Relaxed surfaces of Ti8C7 (P-3m1)

Miller indices refer to the conventional cell with roughly a = 3.1 Å, c = 19.8 Å. A slab's termination, or an adsorbate's site, needn't be the most stable one. Unless it was free, the lattice is the bulk crystal's, which may come from another functional.

A (01-13) slab (35 C and 40 Ti atoms, net moment 4.2 μB), relaxed in r2SCAN:
75
Lattice="3.0701 0 0 -1.535 21.3683 0 0 0 29.6498" pbc="T T F"
Ti 0 11.315 7.545
C 1.535 12.583 7.81
Ti 0 14.149 8.307
C 1.535 15.538 8.528
Ti 0 16.988 9.029
C 1.535 18.456 9.239
Ti 0 19.885 9.691
C 0 0.011 9.905
Ti 1.535 12.205 9.904
Ti 1.535 1.445 10.344
C 0 13.514 10.32
C 0 2.939 10.564
Ti 1.535 15.041 10.717
Ti 1.535 4.372 11.002
C 0 16.474 11.046
C 0 5.878 11.222
Ti 1.535 17.944 11.422
Ti 1.535 7.267 11.657
C 0 19.416 11.717
C 0 8.839 11.874
Ti 1.535 20.876 12.077
Ti 1.535 10.139 12.224
C 1.535 0.991 12.373
Ti 0 13.082 12.38
Ti 0 2.448 12.732
C 1.535 14.419 12.822
C 1.535 3.936 13.032
Ti 0 15.995 13.15
Ti 0 5.385 13.397
C 1.535 17.434 13.504
C 1.535 6.895 13.691
Ti 0 18.93 13.836
Ti 0 8.329 14.056
C 1.535 20.403 14.165
C 1.535 9.92 14.325
Ti 1.535 0.512 14.494
C 0 1.985 14.825
Ti 0 11.239 14.765
Ti 1.535 14.099 14.884
Ti 1.535 3.458 15.156
C 0 15.418 15.324
C 0 4.935 15.484
Ti 1.535 17.009 15.594
Ti 1.535 6.408 15.814
C 0 18.443 15.959
C 0 7.904 16.146
Ti 1.535 19.953 16.253
Ti 1.535 9.344 16.499
C 1.535 0.034 16.618
C 0 10.919 16.828
Ti 0 1.522 16.918
C 1.535 2.979 17.277
Ti 1.535 12.256 17.269
Ti 0 15.199 17.425
Ti 0 4.462 17.572
C 1.535 16.499 17.776
C 1.535 5.922 17.933
Ti 0 18.071 17.992
Ti 0 7.395 18.228
C 1.535 19.46 18.427
C 1.535 8.864 18.604
Ti 0 20.966 18.648
Ti 0 10.297 18.933
C 0 1.031 19.086
Ti 1.535 2.525 19.306
C 1.535 11.825 19.33
C 0 3.959 19.745
Ti 0 13.133 19.746
Ti 1.535 5.453 19.958
C 0 6.883 20.411
Ti 1.535 8.35 20.62
C 0 9.8 21.122
Ti 1.535 11.189 21.342
C 0 12.755 21.84
Ti 1.535 14.024 22.105

A (0001) slab (7 C and 8 Ti atoms, net moment 3.2 μB), relaxed in r2SCAN:
15
Lattice="3.0701 0 0 -1.535 2.6588 0 0 0 31.9188" pbc="T T F"
Ti 1.535 0.886 7.368
C 0 0 8.417
Ti 0 1.773 9.792
C 1.535 0.886 10.965
Ti 0 0 12.245
C 0 1.773 13.467
Ti 1.535 0.886 14.719
C 0 0 15.959
Ti 0 1.773 17.199
C 1.535 0.886 18.452
Ti 0 0 19.674
C 0 1.773 20.954
Ti 1.535 0.886 22.127
C 0 0 23.502
Ti 0 1.773 24.551

A (01-12) slab (28 C and 32 Ti atoms, net moment 2.7 μB), relaxed in r2SCAN:
60
Lattice="3.0701 0 0 0 20.5245 0 0 0 29.9269" pbc="T T F"
Ti 0 11.593 7.533
C 1.535 12.807 7.913
Ti 0 14.272 8.647
C 1.535 15.629 9.021
Ti 0 17.003 9.69
Ti 1.535 12.123 9.924
C 1.535 18.442 10.077
C 0 13.349 10.572
Ti 0 19.804 10.703
C 1.535 0.736 11.105
Ti 1.535 14.86 11.123
C 0 16.246 11.628
Ti 0 2.103 11.723
C 1.535 3.557 12.13
Ti 1.535 17.665 12.17
Ti 0 12.78 12.585
Ti 0 4.921 12.749
C 0 19.083 12.659
C 1.535 14.008 13.148
C 1.535 6.391 13.159
Ti 1.535 20.491 13.19
C 0 1.389 13.686
Ti 0 15.538 13.65
Ti 0 7.713 13.768
Ti 1.535 2.791 14.217
C 1.535 9.255 14.191
C 1.535 16.909 14.185
C 0 4.219 14.712
Ti 0 10.494 14.728
Ti 0 18.357 14.682
Ti 1.535 5.612 15.245
Ti 1.535 13.474 15.199
C 1.535 19.75 15.215
Ti 0 0.654 15.71
C 0 7.06 15.742
C 0 14.714 15.736
C 1.535 2.055 16.241
Ti 1.535 16.256 16.159
Ti 1.535 8.43 16.277
Ti 0 3.478 16.737
C 0 9.96 16.778
C 0 17.577 16.768
Ti 1.535 19.048 17.178
C 1.535 4.886 17.268
Ti 1.535 11.188 17.342
Ti 0 6.304 17.757
C 0 20.411 17.797
Ti 1.535 1.342 18.204
C 1.535 7.723 18.299
C 0 2.709 18.822
Ti 0 9.109 18.804
Ti 1.535 4.164 19.224
C 1.535 10.62 19.355
C 0 5.527 19.849
Ti 0 11.845 20.003
Ti 1.535 6.966 20.237
C 0 8.34 20.906
Ti 1.535 9.697 21.28
C 0 11.162 22.014
Ti 1.535 12.376 22.394
